Relaxed surfaces of AlCu6Ga (Pmm2)

Miller indices refer to the conventional cell with roughly a = 5.2 Å, b = 4.2 Å, c = 4.5 Å. A slab's termination, or an adsorbate's site, needn't be the most stable one. Unless it was free, the lattice is the bulk crystal's, which may come from another functional.

A (001) slab (2 Al, 12 Cu and 2 Ga atoms), relaxed in RPBE with the first 8 atoms held:
16
Lattice="4.2989 0 0 0 5.2733 0 0 0 21.7889" pbc="T T F"
Cu 2.149 0 5.913
Ga 2.149 2.637 5.864
Cu 0 1.324 6.557
Cu 0 3.949 6.557
Cu 2.149 1.306 8.115
Cu 2.149 3.967 8.115
Al 0 0 8.883
Cu 0 2.637 8.882
Cu 2.149 0 10.44
Ga 2.149 2.637 10.431
Cu 0 1.316 11.14
Cu 0 3.958 11.14
Cu 2.149 1.31 12.784
Cu 2.149 3.963 12.784
Al 0 0 13.349
Cu 0 2.637 13.363

A (001) slab (2 Al, 12 Cu and 2 Ga atoms), relaxed in RPBE with the first 8 atoms held:
16
Lattice="4.2989 0 0 0 5.2733 0 0 0 21.7889" pbc="T T F"
Al 0 0 5.906
Cu 0 2.637 5.895
Cu 2.149 1.309 6.503
Cu 2.149 3.965 6.503
Cu 0 1.314 8.098
Cu 0 3.959 8.098
Cu 2.149 0 8.883
Ga 2.149 2.637 8.874
Al 0 0 10.411
Cu 0 2.637 10.433
Cu 2.149 1.307 11.134
Cu 2.149 3.966 11.134
Cu 0 1.322 12.729
Cu 0 3.951 12.729
Cu 2.149 0 13.348
Ga 2.149 2.637 13.401

A (001) slab with H added as an adsorbate (4 Al, 24 Cu, 4 Ga and 1 H atoms), relaxed in RPBE with the first 16 atoms held:
33
Lattice="4.2989 5.2733 0 -4.2989 5.2733 0 0 0 21.7889" pbc="T T F"
Al 0 0 5.906
Cu 0 2.637 5.895
Al 0 5.273 5.906
Cu 0 7.91 5.895
Cu -2.149 3.965 6.503
Cu 2.149 3.965 6.503
Cu -2.149 6.582 6.503
Cu 2.149 6.582 6.503
Cu 0 1.314 8.098
Cu 0 3.959 8.098
Cu 0 6.588 8.098
Cu 0 9.232 8.098
Ga -2.149 2.637 8.874
Ga 2.149 2.637 8.874
Cu -2.149 5.273 8.883
Cu 2.149 5.273 8.883
Al -0.004 5.273 10.406
Al 4.296 5.273 10.422
Cu 0.001 2.652 10.477
Cu 0.001 7.895 10.477
Cu -2.15 3.973 11.129
Cu 2.145 3.973 11.118
Cu -2.15 6.574 11.129
Cu 2.145 6.573 11.118
Cu -0.053 1.316 12.742
Cu -0.053 9.23 12.742
Cu -0.031 3.957 12.792
Cu -0.031 6.59 12.792
Cu -2.22 5.273 13.343
Ga 2.117 2.617 13.374
Cu 2.1 5.273 13.373
Ga 2.117 7.929 13.374
H 0.39 5.273 13.857

A (001) slab with H added as an adsorbate (4 Al, 24 Cu, 4 Ga and 1 H atoms), relaxed in RPBE with the first 16 atoms held:
33
Lattice="4.2989 5.2733 0 -4.2989 5.2733 0 0 0 21.7889" pbc="T T F"
Ga -2.149 2.637 5.864
Ga 2.149 2.637 5.864
Cu -2.149 5.273 5.913
Cu 2.149 5.273 5.913
Cu 0 1.324 6.557
Cu 0 3.949 6.557
Cu 0 6.598 6.557
Cu 0 9.222 6.557
Cu -2.149 3.967 8.115
Cu 2.149 3.967 8.115
Cu -2.149 6.58 8.115
Cu 2.149 6.58 8.115
Al 0 0 8.883
Cu 0 2.637 8.882
Al 0 5.273 8.883
Cu 0 7.91 8.882
Ga -2.145 2.637 10.438
Ga -2.148 7.91 10.423
Cu -2.152 5.288 10.478
Cu 2.147 5.258 10.478
Cu 0.004 1.324 11.122
Cu 0.004 3.949 11.122
Cu 0 6.597 11.133
Cu 0 9.223 11.133
Cu -2.084 3.959 12.794
Cu 2.215 6.587 12.794
Cu 2.199 3.97 12.851
Cu -2.1 6.576 12.851
Al -4.247 5.26 13.318
Al 0.051 5.286 13.318
Cu 0.063 2.637 13.377
Cu 0.082 7.91 13.353
H 1.76 2.637 13.877

A (001) slab with H added as an adsorbate (4 Al, 24 Cu, 4 Ga and 1 H atoms), relaxed in RPBE with the first 16 atoms held:
33
Lattice="4.2989 5.2733 0 -4.2989 5.2733 0 0 0 21.7889" pbc="T T F"
Al 0 0 5.906
Cu 0 2.637 5.895
Al 0 5.273 5.906
Cu 0 7.91 5.895
Cu -2.149 3.965 6.503
Cu 2.149 3.965 6.503
Cu -2.149 6.582 6.503
Cu 2.149 6.582 6.503
Cu 0 1.314 8.098
Cu 0 3.959 8.098
Cu 0 6.588 8.098
Cu 0 9.232 8.098
Ga -2.149 2.637 8.874
Ga 2.149 2.637 8.874
Cu -2.149 5.273 8.883
Cu 2.149 5.273 8.883
Al 0 0 10.418
Al 0 5.273 10.405
Cu 0 2.649 10.477
Cu 0 7.897 10.477
Cu -2.15 3.975 11.125
Cu 2.15 3.975 11.125
Cu -2.15 6.572 11.125
Cu 2.15 6.572 11.125
Cu 0 1.302 12.748
Cu 0 9.245 12.748
Cu 0 3.934 12.775
Cu 0 6.612 12.776
Ga -2.15 2.637 13.372
Ga 2.15 2.637 13.372
Cu -2.118 5.273 13.364
Cu 2.118 5.273 13.364
H 0 5.273 13.841

A (001) slab with H added as an adsorbate (4 Al, 24 Cu, 4 Ga and 1 H atoms), relaxed in RPBE with the first 16 atoms held:
33
Lattice="4.2989 5.2733 0 -4.2989 5.2733 0 0 0 21.7889" pbc="T T F"
Ga -2.149 2.637 5.864
Ga 2.149 2.637 5.864
Cu -2.149 5.273 5.913
Cu 2.149 5.273 5.913
Cu 0 1.324 6.557
Cu 0 3.949 6.557
Cu 0 6.598 6.557
Cu 0 9.222 6.557
Cu -2.149 3.967 8.115
Cu 2.149 3.967 8.115
Cu -2.149 6.58 8.115
Cu 2.149 6.58 8.115
Al 0 0 8.883
Cu 0 2.637 8.882
Al 0 5.273 8.883
Cu 0 7.91 8.882
Ga -2.149 2.637 10.411
Ga 2.149 2.637 10.411
Cu -2.155 5.273 10.415
Cu 2.155 5.273 10.415
Cu 0 3.964 11.114
Cu 0 6.583 11.114
Cu 0 1.287 11.244
Cu 0 9.26 11.244
Cu -2.155 3.969 12.737
Cu 2.155 3.969 12.737
Cu -2.155 6.578 12.737
Cu 2.155 6.578 12.737
Cu 0 2.689 13.345
Cu 0 7.858 13.345
Al 0 5.273 13.361
Al 0 0 13.654
H 0 0 15.273

A (001) slab with CH3 added as an adsorbate (4 Al, 1 C, 24 Cu, 4 Ga and 3 H atoms), relaxed in RPBE with the first 16 atoms held:
36
Lattice="4.2989 5.2733 0 -4.2989 5.2733 0 0 0 21.7889" pbc="T T F"
Ga -2.149 2.637 5.864
Ga 2.149 2.637 5.864
Cu -2.149 5.273 5.913
Cu 2.149 5.273 5.913
Cu 0 1.324 6.557
Cu 0 3.949 6.557
Cu 0 6.598 6.557
Cu 0 9.222 6.557
Cu -2.149 3.967 8.115
Cu 2.149 3.967 8.115
Cu -2.149 6.58 8.115
Cu 2.149 6.58 8.115
Al 0 0 8.883
Cu 0 2.637 8.882
Al 0 5.273 8.883
Cu 0 7.91 8.882
Cu -2.154 5.27 10.415
Cu 2.154 5.27 10.415
Ga -2.15 7.907 10.418
Ga 2.15 7.907 10.418
Cu 0 3.961 11.11
Cu 0 6.581 11.109
Cu 0 1.279 11.235
Cu 0 9.262 11.238
Cu -2.164 3.967 12.744
Cu 2.164 3.967 12.744
Cu -2.168 6.565 12.744
Cu 2.168 6.565 12.744
Cu 0 2.684 13.325
Al 0 5.269 13.349
Cu 0 7.848 13.322
Al 0 10.535 13.733
C 0 10.478 15.747
H -3.405 5.705 16.147
H 3.405 5.705 16.147
H 0 9.439 16.113

A (001) slab (4 Al, 24 Cu and 4 Ga atoms), relaxed in RPBE with the first 16 atoms held:
32
Lattice="4.2989 5.2733 0 -4.2989 5.2733 0 0 0 21.7889" pbc="T T F"
Ga -2.149 2.637 5.864
Ga 2.149 2.637 5.864
Cu -2.149 5.273 5.913
Cu 2.149 5.273 5.913
Cu 0 1.324 6.557
Cu 0 3.949 6.557
Cu 0 6.598 6.557
Cu 0 9.222 6.557
Cu -2.149 3.967 8.115
Cu 2.149 3.967 8.115
Cu -2.149 6.58 8.115
Cu 2.149 6.58 8.115
Al 0 0 8.883
Cu 0 2.637 8.882
Al 0 5.273 8.883
Cu 0 7.91 8.882
Ga -2.149 2.636 10.434
Ga 2.149 2.636 10.434
Cu -2.149 5.273 10.443
Cu 2.149 5.273 10.443
Cu 0 1.317 11.148
Cu 0 9.228 11.148
Cu 0 3.957 11.152
Cu 0 6.589 11.152
Cu -2.149 3.964 12.791
Cu 2.149 3.964 12.791
Cu -2.149 6.581 12.792
Cu 2.149 6.581 12.792
Al 0 -0.001 13.365
Cu 0 2.634 13.377
Al 0 5.272 13.374
Cu 0 7.911 13.377
